Relaxed surfaces of AlFe3 (Pm-3m)

Miller indices refer to the conventional cell with roughly a = 3.7 Å. A slab's termination, or an adsorbate's site, needn't be the most stable one. Unless it was free, the lattice is the bulk crystal's, which may come from another functional.

A (111) slab (5 Al and 15 Fe atoms, net moment 37.5 μB), relaxed in r2SCAN:
20
Lattice="5.1519 0 0 2.576 4.4617 0 0 0 22.5531" pbc="T T F"
Al 0 0 6.844
Fe 2.576 0.032 7.137
Fe 1.316 2.215 7.137
Fe 3.836 2.215 7.137
Fe 1.279 0.738 9.159
Fe 3.873 0.738 9.159
Fe 2.576 2.985 9.159
Al 5.152 2.974 9.193
Al 2.576 1.487 11.277
Fe 5.152 1.487 11.277
Fe 3.864 3.718 11.277
Fe 6.44 3.718 11.277
Al 0 0 13.36
Fe 3.873 2.236 13.394
Fe 6.431 2.236 13.394
Fe 5.152 4.451 13.394
Fe 1.316 0.76 15.416
Fe 3.836 0.76 15.416
Fe 2.576 2.942 15.416
Al 5.152 2.974 15.709

A (100) slab (3 Al and 9 Fe atoms, net moment 23 μB), relaxed in r2SCAN with the first 4 atoms held:
12
Lattice="3.643 0 0 0 3.643 0 0 0 23.2474" pbc="T T F"
Fe 1.821 0 10.713
Fe 0 1.821 10.713
Al 0 0 12.534
Fe 1.821 1.821 12.534
Fe 1.821 0 7.112
Fe 0 1.821 7.112
Al 0 0 8.91
Fe 1.821 1.821 8.9
Fe 1.821 0 14.356
Fe 0 1.821 14.356
Fe 1.821 1.821 16.095
Al 0 0 16.282

A (110) slab (8 Al and 24 Fe atoms, net moment 60.9 μB), relaxed in r2SCAN:
32
Lattice="5.1519 0 0 0 7.286 0 0 0 24.4439" pbc="T T F"
Fe 1.281 5.464 7.241
Fe 3.871 5.464 7.241
Al 0 0.175 8.201
Al 0 3.468 8.201
Fe 2.576 0.027 8.428
Fe 2.576 3.616 8.428
Fe 1.28 1.821 9.643
Fe 3.872 1.821 9.643
Fe 1.279 5.464 9.64
Fe 3.873 5.464 9.64
Fe 0 0.008 10.89
Fe 0 3.635 10.89
Al 2.576 0.005 10.958
Al 2.576 3.638 10.958
Fe 1.288 1.821 12.231
Fe 3.864 1.821 12.231
Fe 1.288 5.464 12.213
Fe 3.864 5.464 12.213
Al 0 3.648 13.486
Al 0 7.281 13.486
Fe 2.576 3.651 13.554
Fe 2.576 7.278 13.554
Fe 1.297 1.821 14.804
Fe 3.855 1.821 14.804
Fe 1.296 5.464 14.801
Fe 3.856 5.464 14.801
Fe 0 3.67 16.016
Fe 0 7.259 16.016
Al 2.576 3.818 16.243
Al 2.576 7.111 16.243
Fe 1.295 1.821 17.203
Fe 3.857 1.821 17.203

A (221) slab (18 Al and 54 Fe atoms, net moment 136.2 μB), relaxed in r2SCAN:
72
Lattice="5.1519 0 0 0 15.4558 0 0 0 25.0689" pbc="T T F"
Fe 1.28 1.214 7.19
Fe 3.872 1.214 7.19
Al 2.576 14.466 7.467
Al 0 6.933 7.651
Fe 0 14.574 7.727
Fe 2.576 6.946 7.788
Fe 1.27 4.808 8.334
Fe 3.882 4.808 8.334
Fe 1.3 12.425 8.381
Fe 3.852 12.425 8.381
Al 0 10.23 8.655
Al 2.576 2.653 8.801
Fe 0 2.625 8.861
Fe 2.576 10.274 8.917
Fe 1.305 0.425 9.472
Fe 3.847 0.425 9.472
Fe 1.272 8.172 9.466
Fe 3.88 8.172 9.466
Fe 0 6.062 10.144
Al 0 13.748 10.145
Fe 2.576 13.743 10.102
Al 2.576 6.057 10.157
Fe 1.289 3.882 10.69
Fe 3.863 3.882 10.69
Fe 1.286 11.549 10.693
Fe 3.866 11.549 10.693
Al 0 1.713 11.288
Fe 2.576 1.728 11.278
Fe 0 9.416 11.278
Al 2.576 9.404 11.32
Fe 1.289 15.049 11.949
Fe 3.863 15.049 11.949
Fe 1.285 7.305 11.974
Fe 3.866 7.305 11.974
Al 0 5.152 12.534
Fe 2.576 5.152 12.534
Fe 0 12.88 12.534
Al 2.576 12.88 12.534
Fe 1.285 2.999 13.095
Fe 3.866 2.999 13.095
Fe 1.289 10.71 13.12
Fe 3.863 10.71 13.12
Al 2.576 0.9 13.749
Fe 0 0.887 13.791
Al 0 8.591 13.781
Fe 2.576 8.576 13.791
Fe 1.289 6.422 14.379
Fe 3.863 6.422 14.379
Fe 1.286 14.211 14.376
Fe 3.866 14.211 14.376
Fe 0 4.242 14.925
Al 2.576 4.247 14.912
Al 0 12.012 14.923
Fe 2.576 12.016 14.967
Fe 1.272 2.132 15.603
Fe 3.88 2.132 15.603
Fe 1.305 9.879 15.597
Fe 3.847 9.879 15.597
Fe 2.576 0.03 16.152
Fe 0 7.679 16.208
Al 2.576 7.651 16.268
Al 0 0.074 16.414
Fe 1.27 5.496 16.735
Fe 3.882 5.496 16.735
Fe 1.3 13.335 16.687
Fe 3.852 13.335 16.687
Fe 2.576 3.358 17.281
Fe 0 11.186 17.342
Al 0 3.371 17.417
Al 2.576 11.294 17.602
Fe 1.28 9.09 17.879
Fe 3.872 9.09 17.879
